Relaxed structures: Fm-3m Ag(100) on F-43m BeTe(100)

4 cells of Ag(100) on 2 of BeTe(100), with [01-1] along [001]; the film is strained by −2.2% and −2.2% in the plane and +3.1% along its normal. The learned potential PET-MAD placed the film on the substrate, for up to three pairs of terminations. DFT then relaxed up to 6 Å on each side of the interface, with the rest of the substrate held and the rest of the film rigid, and the same atoms of each slab alone.

The interface (Ag24Be14Te14), relaxed in r2SCAN+rVV10:
52
Lattice="3.9915 3.9915 0 -3.9915 3.9915 0 0 0 44.8" pbc="T T F"
Te -1.991 3.789 7.292
Te 1.998 4.192 7.294
Be -1.915 5.987 7.537
Be 0.003 0.01 8.757
Be 0.004 3.984 8.759
Te 0.015 1.995 10.215
Te -0.015 5.99 10.206
Be -1.996 1.996 11.612
Be 1.996 1.996 11.612
Te -1.996 3.992 13.023
Te 1.996 3.992 13.023
Be 0 0 14.435
Be 0 3.991 14.435
Te 0 1.996 15.846
Te 0 5.987 15.846
Be -1.996 1.996 17.257
Be 1.996 1.996 17.257
Te -1.996 3.992 18.668
Te 1.996 3.992 18.668
Be 0 3.986 20.068
Be 0 7.981 20.071
Te 0.001 1.992 21.478
Te 0 5.979 21.471
Be -1.99 5.98 22.876
Be 1.991 5.981 22.876
Te -2.079 3.981 24.273
Te 2.082 3.981 24.271
Be 0.004 3.905 25.427
Ag 0.012 1.78 27.003
Ag 0.005 5.918 27.046
Ag -1.908 3.841 27.074
Ag 1.925 3.848 27.072
Ag 0.009 3.841 29.142
Ag -1.99 5.842 29.139
Ag 2.008 5.84 29.139
Ag 0.01 7.841 29.133
Ag -1.986 3.843 31.216
Ag 2.007 3.842 31.216
Ag 0.01 1.848 31.256
Ag 0.011 5.838 31.253
Ag 0.011 3.842 33.336
Ag -1.985 5.838 33.336
Ag 2.006 5.838 33.336
Ag 0.011 7.834 33.336
Ag 0.006 1.842 35.445
Ag -1.99 3.838 35.445
Ag 2.001 3.838 35.445
Ag 0.006 5.834 35.445
Ag 0.005 3.839 37.519
Ag -1.99 5.835 37.519
Ag 2.001 5.835 37.519
Ag 0.005 7.83 37.519

The strained slab of Fm-3m Ag(100) alone (Ag24), relaxed in r2SCAN+rVV10:
24
Lattice="3.9915 3.9915 0 -3.9915 3.9915 0 0 0 24" pbc="T T F"
Ag 0.01 1.835 6.765
Ag -1.986 3.831 6.765
Ag 2.006 3.831 6.765
Ag 0.01 5.826 6.765
Ag 0.01 3.83 8.84
Ag -1.985 5.826 8.84
Ag 2.006 5.826 8.84
Ag 0.01 7.822 8.84
Ag 0.012 1.835 10.949
Ag -1.984 3.831 10.949
Ag 2.008 3.831 10.949
Ag 0.012 5.827 10.949
Ag 0.014 3.832 13.051
Ag -1.982 5.827 13.051
Ag 2.009 5.827 13.051
Ag 0.014 7.823 13.051
Ag 0.008 1.831 15.161
Ag -1.987 3.827 15.161
Ag 2.004 3.827 15.161
Ag 0.009 5.823 15.161
Ag 0.008 3.828 17.235
Ag -1.988 5.824 17.235
Ag 2.004 5.824 17.235
Ag 0.008 7.82 17.235

The interface (Ag24Be14Te14), relaxed in r2SCAN+rVV10:
52
Lattice="3.9915 3.9915 0 -3.9915 3.9915 0 0 0 46.08" pbc="T T F"
Te -1.99 3.984 6.588
Be -3.439 3.992 8.346
Be -0.546 3.994 8.353
Te 0 1.996 9.599
Te 0.002 5.991 9.601
Be 1.996 2.022 11.023
Be 1.996 5.963 11.024
Te -1.996 3.992 12.426
Te 1.996 3.992 12.426
Be 0 0 13.837
Be 0 3.991 13.837
Te 0 1.996 15.249
Te 0 5.987 15.249
Be -1.996 1.996 16.66
Be 1.996 1.996 16.66
Te -1.996 3.992 18.071
Te 1.996 3.992 18.071
Be 0 0 19.482
Be 0 3.991 19.482
Te 0.005 1.996 20.912
Te 0.003 5.987 20.875
Be -1.962 5.987 22.304
Be 1.971 5.987 22.301
Te -1.989 3.989 23.732
Te 2.002 3.993 23.732
Be 0.008 0.59 24.907
Be 0.008 3.398 24.907
Te 0.032 1.993 26.773
Ag -1.942 1.991 28.97
Ag -3.926 3.929 29.024
Ag 0.066 4.045 29.024
Ag -1.923 5.982 28.968
Ag 0.07 1.99 31.08
Ag -1.926 3.985 31.077
Ag 2.065 3.988 31.078
Ag 0.067 5.982 31.063
Ag -1.93 1.991 33.169
Ag -3.921 3.982 33.172
Ag 0.07 3.991 33.172
Ag -1.921 5.982 33.169
Ag 0.071 1.991 35.263
Ag -1.925 3.986 35.263
Ag 2.066 3.986 35.263
Ag 0.071 5.982 35.263
Ag -1.93 1.986 37.373
Ag -3.926 3.982 37.373
Ag 0.066 3.982 37.373
Ag -1.93 5.978 37.373
Ag 0.065 1.987 39.447
Ag -1.931 3.983 39.447
Ag 2.061 3.983 39.447
Ag 0.065 5.979 39.447
